Relaxed structures from a DFT study of As on Ge's site at the 90° Shockley partial in Ge (Fd-3m)

They can include metastable forms and reference structures, such as a clean host or a free molecule. Learned potentials proposed many of the starting structures, and made any amorphous part.

The defect in the dipole's cell (AsGe575, charge +1), relaxed in r2SCAN:
576
Lattice="19.6782 -19.7375 0.0104 21.9969 19.7375 -0.0297 0 0 16.0607" pbc="T T T"
Ge 20.504 -16.855 0.015
Ge 22.786 -16.019 0.013
Ge 15.736 -13.563 0.012
Ge 22.694 -13.561 0.01
Ge 18.054 -12.736 0.013
Ge 24.973 -12.696 0.007
Ge 11.008 -10.295 0.016
Ge 18.02 -10.269 0.009
Ge 24.944 -10.254 0.005
Ge 20.343 -9.45 0.007
Ge 20.371 -6.988 0.008
Ge 27.264 -7.001 0.002
Ge 15.731 -6.158 0.002
Ge 22.696 -6.164 0.005
Ge 29.569 -6.2 0.027
Ge 8.612 -6.144 0.009
Ge 29.628 -3.758 0.036
Ge 15.833 -3.688 0.003
Ge 22.807 -3.703 -0.001
Ge 3.828 -2.878 0.02
Ge 18.206 -2.877 0.002
Ge 25.143 -2.875 -0.005
Ge 18.52 -0.425 0.009
Ge 1.128 0.415 0.031
Ge 20.853 0.42 -0.01
Ge 35.528 2.822 0.003
Ge 7.672 2.917 -0.005
Ge 21.151 2.872 0.001
Ge 14.357 3.021 0.016
Ge 30.624 3.584 0.038
Ge 23.498 3.703 0
Ge 37.83 3.709 -0.005
Ge 16.66 3.765 0.003
Ge 30.652 6.088 0.013
Ge 16.721 6.201 0.006
Ge 23.609 6.164 -0.001
Ge 33 6.936 -0.011
Ge 19.027 7.006 -0.001
Ge 25.951 6.974 0.001
Ge 25.983 9.443 -0.002
Ge 12.159 9.46 -0.014
Ge 19.049 9.454 0.002
Ge 14.46 10.252 0.022
Ge 21.352 10.281 -0.007
Ge 28.316 10.26 0.009
Ge 21.316 12.738 -0.009
Ge 28.29 12.738 -0.005
Ge 16.724 13.506 -0.016
Ge 23.62 13.563 -0.012
Ge 23.522 16.024 -0.014
Ge 18.89 16.835 -0.02
Ge 3.494 -0.414 0.081
Ge 7.949 0.449 0.072
Ge 14.439 12.683 0.063
Ge 31.928 -2.981 0.161
Ge 13.924 0.644 0.275
Ge 32.488 -0.639 0.686
Ge 11.604 0.65 1.304
Ge 34.798 -0.63 1.724
Ge 11.042 3.002 1.84
Ge 12.198 -6.082 1.943
Ge 12.234 -3.576 1.875
Ge 24.338 0.408 1.939
Ge 8.714 7.064 1.937
Ge 17.048 -16.853 2.021
Ge 19.341 -16.014 2.024
Ge 19.235 -13.557 2.018
Ge 26.123 -13.529 1.999
Ge 14.507 -12.793 2.018
Ge 21.537 -12.733 2.015
Ge 14.502 -10.296 2.01
Ge 21.501 -10.275 2.011
Ge 28.376 -10.252 1.984
Ge 16.841 -9.462 2.019
Ge 30.688 -9.498 2.003
Ge 9.84 -9.437 2.025
Ge 23.804 -9.442 2.013
Ge 30.686 -7.08 2.015
Ge 16.874 -6.982 2.021
Ge 23.83 -6.99 2.012
Ge 9.844 -6.926 2.012
Ge 19.22 -6.169 2.017
Ge 26.139 -6.171 2.007
Ge 5.032 -3.689 2.034
Ge 19.33 -3.702 2.019
Ge 26.235 -3.719 2.006
Ge 35.224 -3.018 2.01
Ge 21.681 -2.874 2.007
Ge 28.544 -2.908 2.042
Ge 7.354 -2.827 2.043
Ge 14.679 -2.814 1.988
Ge 21.966 -0.419 1.989
Ge 28.811 -0.448 1.963
Ge 17.491 0.425 2.039
Ge 39.368 0.42 1.985
Ge 4.263 2.885 2.014
Ge 17.718 2.882 2.015
Ge 24.658 2.86 1.993
Ge 34.177 3.533 2
Ge 27.053 3.642 1.989
Ge 20.04 3.706 2.011
Ge 6.508 3.767 1.98
Ge 13.27 3.9 1.996
Ge 27.131 6.126 1.995
Ge 34.162 6.055 1.992
Ge 20.146 6.163 2.007
Ge 13.298 6.306 2.01
Ge 29.493 6.92 2.037
Ge 15.608 7.034 2.014
Ge 22.466 6.994 2.005
Ge 29.509 9.426 2.014
Ge 15.613 9.461 2.026
Ge 22.5 9.456 2.004
Ge 17.905 10.28 2.008
Ge 24.822 10.278 2.002
Ge 17.867 12.723 2.007
Ge 24.795 12.745 2
Ge 20.153 13.555 1.999
Ge 27.115 13.579 2.003
Ge 20.048 16.005 1.989
Ge 22.327 16.846 1.99
Ge 22.016 19.309 2.001
Ge 32.972 -6.283 2.105
Ge 15.177 -0.382 2.086
Ge 4.668 0.434 2.088
Ge 31.716 2.765 2.114
Ge 32.961 -3.861 2.167
Ge 7.083 -0.356 2.196
Ge 31.103 0.358 2.416
Ge 11.74 -0.356 3.608
Ge 35.763 0.355 3.826
Ge 11.13 -2.764 3.91
Ge 38.176 -0.438 3.935
Ge 27.663 0.383 3.941
Ge 9.886 3.853 3.861
Ge 9.872 6.276 3.921
Ge 20.513 -16.851 4.031
Ge 22.791 -16.011 4.031
Ge 15.728 -13.582 4.02
Ge 22.689 -13.561 4.023
Ge 18.049 -12.75 4.023
Ge 24.976 -12.731 4.017
Ge 11.008 -10.302 4.027
Ge 18.021 -10.283 4.021
Ge 24.936 -10.288 4.015
Ge 20.342 -9.461 4.019
Ge 27.228 -9.47 3.998
Ge 13.336 -9.427 4.009
Ge 20.374 -6.999 4.018
Ge 27.232 -7.043 4.009
Ge 13.351 -6.922 3.985
Ge 29.54 -6.309 4.013
Ge 22.694 -6.167 4.017
Ge 8.682 -6.056 4.03
Ge 15.714 -6.129 4.027
Ge 29.574 -3.905 4.025
Ge 36.337 -3.773 4.044
Ge 22.801 -3.71 4.012
Ge 15.791 -3.647 4.034
Ge 8.669 -3.534 4.023
Ge 3.797 -2.889 4.03
Ge 18.188 -2.862 4.029
Ge 25.122 -2.883 4.008
Ge 3.474 -0.424 4.036
Ge 25.35 -0.427 3.985
Ge 1.148 0.424 4.01
Ge 20.874 0.417 4.033
Ge 28.167 2.813 4.036
Ge 35.49 2.826 3.98
Ge 14.292 2.912 3.982
Ge 21.165 2.872 4.014
Ge 7.62 3.015 4.014
Ge 16.605 3.713 4.018
Ge 23.514 3.698 4.003
Ge 37.812 3.686 3.989
Ge 16.698 6.166 4.02
Ge 23.622 6.165 4.006
Ge 33 6.925 4.011
Ge 19.008 6.983 4.012
Ge 25.968 6.976 4.002
Ge 12.158 7.071 4.014
Ge 19.037 9.435 4.011
Ge 12.153 9.489 4.022
Ge 26.003 9.457 4.004
Ge 14.466 10.242 4.041
Ge 21.34 10.27 4.011
Ge 28.341 10.293 4.013
Ge 21.305 12.727 4.008
Ge 28.338 12.791 4.005
Ge 16.721 13.523 4.025
Ge 23.608 13.552 4.005
Ge 23.499 16.009 3.998
Ge 18.902 16.848 3.998
Ge 18.501 -0.409 4.086
Ge 14.034 0.449 4.064
Ge 30.611 3.576 4.148
Ge 30.647 6.081 4.08
Ge 14.453 12.663 4.076
Ge 31.8 -3.002 4.182
Ge 8.048 0.627 4.3
Ge 31.241 -0.65 4.718
Ge 10.358 0.64 5.342
Ge 28.922 -0.645 5.748
Ge 39.351 0.411 5.941
Ge 10.92 2.982 5.87
Ge 17.019 -16.863 6.032
Ge 19.321 -16.028 6.036
Ge 19.223 -13.568 6.034
Ge 26.121 -13.513 6.038
Ge 14.555 -12.74 6.028
Ge 21.528 -12.744 6.032
Ge 14.527 -10.262 6.014
Ge 21.489 -10.287 6.03
Ge 28.383 -10.262 5.999
Ge 23.793 -9.461 6.021
Ge 30.682 -9.465 6.037
Ge 9.838 -9.444 6.037
Ge 16.86 -9.446 6.026
Ge 16.89 -6.977 6.022
Ge 23.812 -7.014 6.024
Ge 30.683 -7.045 6.04
Ge 9.844 -6.938 6.034
Ge 19.232 -6.167 6.024
Ge 26.116 -6.208 6.014
Ge 12.192 -6.09 6.009
Ge 26.18 -3.772 6.019
Ge 5.014 -3.711 6.027
Ge 19.344 -3.705 6.025
Ge 12.221 -3.587 5.984
Ge 28.479 -3.02 6.004
Ge 21.693 -2.873 6.023
Ge 35.172 -2.918 6.028
Ge 7.316 -2.823 6.019
Ge 34.897 -0.451 5.95
Ge 21.985 -0.421 6.035
Ge 24.318 0.423 6.013
Ge 4.269 2.898 6.028
Ge 17.704 2.875 6.028
Ge 24.635 2.876 6.022
Ge 13.23 3.745 5.999
Ge 20.036 3.698 6.018
Ge 27.008 3.682 6.021
Ge 34.319 3.668 6.025
Ge 6.519 3.79 6.042
Ge 34.232 6.144 6.014
Ge 13.265 6.191 6.008
Ge 20.143 6.16 6.019
Ge 27.112 6.153 6.023
Ge 8.73 7.043 5.956
Ge 15.573 6.989 6.029
Ge 22.468 6.983 6.015
Ge 15.595 9.428 6.045
Ge 22.5 9.445 6.015
Ge 29.499 9.451 6.029
Ge 17.896 10.247 6.02
Ge 24.822 10.264 6.013
Ge 17.87 12.689 6.016
Ge 24.79 12.731 6.009
Ge 20.149 13.555 6.014
Ge 27.107 13.56 6.011
Ge 20.055 16.013 6.011
Ge 22.337 16.851 6.009
Ge 22.038 19.318 5.981
Ge 32.979 -6.268 6.087
Ge 32.958 -3.847 6.136
Ge 14.634 -2.813 6.067
Ge 6.802 -0.385 6.129
Ge 4.499 0.431 6.067
Ge 17.32 0.43 6.095
Ge 31.995 2.804 6.136
Ge 29.466 6.962 6.053
Ge 14.894 -0.345 6.202
Ge 32.62 0.393 6.426
Ge 10.227 -0.389 7.62
Ge 27.945 0.338 7.848
Ge 10.851 -2.802 7.915
Ge 36.044 0.384 7.923
Ge 9.888 3.841 7.912
Ge 20.505 -16.855 8.045
Ge 22.786 -16.019 8.043
Ge 15.736 -13.563 8.042
Ge 22.694 -13.561 8.039
Ge 18.055 -12.736 8.044
Ge 24.973 -12.696 8.036
Ge 11.008 -10.295 8.046
Ge 18.02 -10.269 8.04
Ge 24.944 -10.254 8.032
Ge 13.345 -9.453 8.024
Ge 20.343 -9.45 8.037
Ge 27.246 -9.44 8.006
Ge 13.377 -6.965 8
Ge 20.371 -6.988 8.038
Ge 27.264 -7.001 8.019
Ge 15.731 -6.158 8.032
Ge 22.696 -6.164 8.032
Ge 29.57 -6.201 8.038
Ge 8.612 -6.144 8.039
Ge 29.626 -3.759 8.043
Ge 36.318 -3.796 8.013
Ge 8.528 -3.667 8.028
Ge 15.833 -3.688 8.032
Ge 22.806 -3.703 8.038
Ge 18.206 -2.877 8.031
Ge 25.141 -2.874 8.023
Ge 18.52 -0.425 8.039
Ge 25.519 -0.431 7.96
Ge 38.346 -0.435 7.986
Ge 20.854 0.42 8.019
Ge 28.212 2.81 7.989
Ge 35.529 2.822 8.033
Ge 7.672 2.918 8.025
Ge 21.151 2.872 8.031
Ge 14.357 3.021 8.046
Ge 23.498 3.703 8.029
Ge 37.831 3.709 8.026
Ge 16.66 3.765 8.033
Ge 30.652 6.089 8.044
Ge 16.721 6.201 8.036
Ge 23.609 6.164 8.029
Ge 9.864 6.263 7.965
Ge 33.001 6.936 8.019
Ge 12.161 7.04 8.011
Ge 19.027 7.006 8.028
Ge 25.951 6.973 8.031
Ge 25.983 9.443 8.027
Ge 12.158 9.462 8.018
Ge 19.049 9.454 8.031
Ge 21.352 10.281 8.023
Ge 28.316 10.26 8.039
Ge 21.316 12.738 8.02
Ge 28.29 12.738 8.025
Ge 16.723 13.507 8.016
Ge 23.62 13.563 8.019
Ge 23.523 16.024 8.017
Ge 18.892 16.835 8.018
Ge 3.828 -2.877 8.05
Ge 3.494 -0.414 8.112
Ge 1.128 0.415 8.061
Ge 7.949 0.449 8.102
Ge 30.624 3.585 8.068
Ge 14.46 10.251 8.053
Ge 14.438 12.683 8.081
Ge 31.926 -2.976 8.173
Ge 13.924 0.643 8.304
Ge 32.491 -0.638 8.704
Ge 11.604 0.649 9.334
Ge 34.797 -0.626 9.753
Ge 12.233 -3.577 9.905
Ge 11.042 3.002 9.871
Ge 19.235 -13.556 10.048
Ge 26.123 -13.527 10.029
Ge 14.507 -12.793 10.049
Ge 21.538 -12.732 10.045
Ge 14.501 -10.296 10.04
Ge 21.5 -10.275 10.042
Ge 28.375 -10.251 10.01
Ge 16.84 -9.463 10.05
Ge 30.686 -9.495 10.038
Ge 23.804 -9.442 10.042
Ge 30.693 -7.07 10.024
Ge 23.823 -6.992 10.041
Ge 9.844 -6.926 10.042
Ge 19.218 -6.169 10.047
Ge 26.136 -6.18 10.025
Ge 12.198 -6.082 9.973
Ge 26.217 -3.731 10.046
Ge 35.218 -3.015 10.046
Ge 21.672 -2.872 10.038
Ge 28.524 -2.894 10.033
Ge 14.678 -2.815 10.017
Ge 21.963 -0.418 10.02
Ge 28.816 -0.427 10.001
Ge 24.335 0.411 9.965
Ge 39.37 0.421 10.016
Ge 4.264 2.886 10.044
Ge 17.717 2.882 10.045
Ge 24.656 2.863 10.024
Ge 34.179 3.535 10.03
Ge 27.051 3.647 10.018
Ge 20.039 3.707 10.04
Ge 6.508 3.768 10.01
Ge 13.271 3.899 10.028
Ge 27.129 6.129 10.026
Ge 34.162 6.057 10.023
Ge 20.146 6.163 10.037
Ge 13.299 6.304 10.041
Ge 15.609 7.033 10.044
Ge 22.465 6.995 10.035
Ge 8.715 7.064 9.968
Ge 29.508 9.427 10.044
Ge 22.5 9.456 10.034
Ge 17.906 10.279 10.038
Ge 24.822 10.279 10.032
Ge 17.869 12.722 10.036
Ge 24.796 12.746 10.03
Ge 20.155 13.555 10.03
Ge 27.116 13.58 10.033
Ge 20.052 16.005 10.021
Ge 22.331 16.847 10.022
Ge 22.018 19.31 10.032
Ge 17.049 -16.852 10.052
Ge 19.343 -16.013 10.054
Ge 9.839 -9.436 10.055
Ge 16.873 -6.983 10.052
Ge 32.982 -6.291 10.132
Ge 5.033 -3.689 10.064
Ge 19.324 -3.702 10.051
Ge 7.355 -2.827 10.073
Ge 15.177 -0.383 10.115
Ge 4.669 0.435 10.118
Ge 17.49 0.425 10.068
Ge 31.718 2.772 10.145
Ge 29.492 6.922 10.068
Ge 15.615 9.46 10.055
Ge 32.952 -3.871 10.173
Ge 7.083 -0.356 10.227
Ge 31.115 0.362 10.438
Ge 11.74 -0.356 11.638
Ge 11.13 -2.765 11.94
Ge 35.764 0.357 11.856
Ge 9.886 3.853 11.892
Ge 24.98 -12.726 12.047
Ge 24.939 -10.28 12.045
Ge 20.342 -9.461 12.05
Ge 27.238 -9.468 12.028
Ge 13.335 -9.428 12.039
Ge 20.371 -7 12.049
Ge 27.214 -7.034 12.041
Ge 13.35 -6.923 12.016
Ge 29.545 -6.346 12.049
Ge 22.691 -6.168 12.047
Ge 22.79 -3.711 12.043
Ge 25.109 -2.878 12.039
Ge 25.34 -0.422 12.014
Ge 38.177 -0.437 11.965
Ge 1.15 0.426 12.041
Ge 27.651 0.393 11.969
Ge 35.491 2.827 12.01
Ge 14.293 2.909 12.012
Ge 21.163 2.873 12.044
Ge 7.62 3.016 12.044
Ge 16.605 3.712 12.048
Ge 23.512 3.701 12.033
Ge 37.814 3.687 12.019
Ge 23.622 6.168 12.036
Ge 9.872 6.276 11.951
Ge 33 6.926 12.042
Ge 19.009 6.983 12.043
Ge 25.967 6.98 12.032
Ge 12.159 7.07 12.045
Ge 19.039 9.434 12.041
Ge 26.003 9.46 12.034
Ge 21.341 10.269 12.042
Ge 28.341 10.295 12.043
Ge 21.307 12.727 12.038
Ge 28.338 12.792 12.035
Ge 23.609 13.553 12.035
Ge 23.503 16.01 12.029
Ge 18.903 16.849 12.027
Ge 20.515 -16.849 12.061
Ge 22.794 -16.008 12.062
Ge 15.728 -13.582 12.051
Ge 22.692 -13.557 12.053
Ge 18.049 -12.75 12.053
Ge 11.007 -10.302 12.058
Ge 18.02 -10.283 12.051
Ge 8.682 -6.056 12.061
Ge 15.712 -6.13 12.057
As 29.564 -3.898 12.055
Ge 36.337 -3.774 12.073
Ge 15.787 -3.648 12.064
Ge 8.669 -3.534 12.054
Ge 3.799 -2.888 12.061
Ge 18.182 -2.862 12.059
Ge 3.476 -0.423 12.067
Ge 18.498 -0.409 12.116
Ge 14.034 0.447 12.094
Ge 20.87 0.419 12.063
Ge 28.164 2.823 12.066
Ge 30.646 6.084 12.111
Ge 16.699 6.165 12.05
Ge 12.156 9.489 12.052
Ge 14.47 10.239 12.071
Ge 14.458 12.66 12.106
Ge 16.725 13.522 12.055
Ge 31.826 -2.985 12.212
Ge 30.61 3.579 12.18
Ge 8.049 0.627 12.33
Ge 31.231 -0.635 12.748
Ge 10.358 0.64 13.372
Ge 28.918 -0.626 13.772
Ge 10.921 2.981 13.901
Ge 14.526 -10.263 14.044
Ge 28.383 -10.261 14.034
Ge 12.192 -6.09 14.04
Ge 26.168 -3.783 14.038
Ge 12.22 -3.587 14.015
Ge 7.317 -2.823 14.05
Ge 34.897 -0.449 13.98
Ge 24.313 0.427 14.046
Ge 39.351 0.412 13.971
Ge 13.231 3.743 14.028
Ge 20.036 3.699 14.05
Ge 34.231 6.142 14.045
Ge 13.267 6.189 14.037
Ge 8.731 7.044 13.986
Ge 22.467 6.983 14.046
Ge 22.5 9.446 14.046
Ge 24.822 10.265 14.044
Ge 17.873 12.687 14.047
Ge 24.79 12.732 14.04
Ge 20.15 13.555 14.044
Ge 27.108 13.56 14.041
Ge 20.058 16.013 14.039
Ge 22.339 16.852 14.038
Ge 22.039 19.319 14.011
Ge 17.02 -16.863 14.062
Ge 19.322 -16.028 14.066
Ge 19.224 -13.568 14.065
Ge 26.122 -13.511 14.069
Ge 14.554 -12.741 14.058
Ge 21.528 -12.743 14.063
Ge 21.489 -10.287 14.061
Ge 23.794 -9.462 14.054
Ge 30.681 -9.464 14.063
Ge 9.838 -9.443 14.067
Ge 16.859 -9.447 14.056
Ge 16.888 -6.977 14.053
Ge 23.805 -7.015 14.056
Ge 30.691 -7.038 14.096
Ge 9.843 -6.937 14.064
Ge 32.991 -6.275 14.12
Ge 19.23 -6.167 14.055
Ge 26.114 -6.216 14.057
Ge 5.015 -3.711 14.058
Ge 19.339 -3.705 14.054
Ge 28.467 -2.999 14.068
Ge 21.685 -2.872 14.053
Ge 35.166 -2.917 14.051
Ge 14.632 -2.814 14.098
Ge 21.98 -0.42 14.064
Ge 4.5 0.432 14.098
Ge 17.319 0.43 14.126
Ge 4.27 2.899 14.059
Ge 17.704 2.874 14.059
Ge 24.633 2.879 14.052
Ge 27.005 3.688 14.052
Ge 34.318 3.665 14.055
Ge 6.52 3.792 14.073
Ge 20.143 6.16 14.05
Ge 27.111 6.158 14.052
Ge 15.574 6.988 14.059
Ge 29.465 6.964 14.084
Ge 15.597 9.427 14.076
Ge 29.498 9.452 14.06
Ge 17.898 10.245 14.05
Ge 32.95 -3.857 14.185
Ge 6.803 -0.385 14.159
Ge 14.893 -0.345 14.233
Ge 31.993 2.801 14.166
Ge 32.621 0.387 14.467
Ge 10.228 -0.389 15.651
Ge 10.851 -2.802 15.947
Ge 27.94 0.343 15.89
Ge 9.888 3.841 15.941
Ge 27.246 -9.44 16.041
Ge 13.377 -6.965 16.031
Ge 36.317 -3.797 16.039
Ge 25.515 -0.431 15.988
Ge 38.344 -0.435 16.014
Ge 36.042 0.383 15.955
Ge 28.211 2.813 16.013
Ge 9.864 6.263 15.996
Ge 12.162 7.038 16.037
Ge 13.345 -9.454 16.055
Ge 8.527 -3.668 16.059
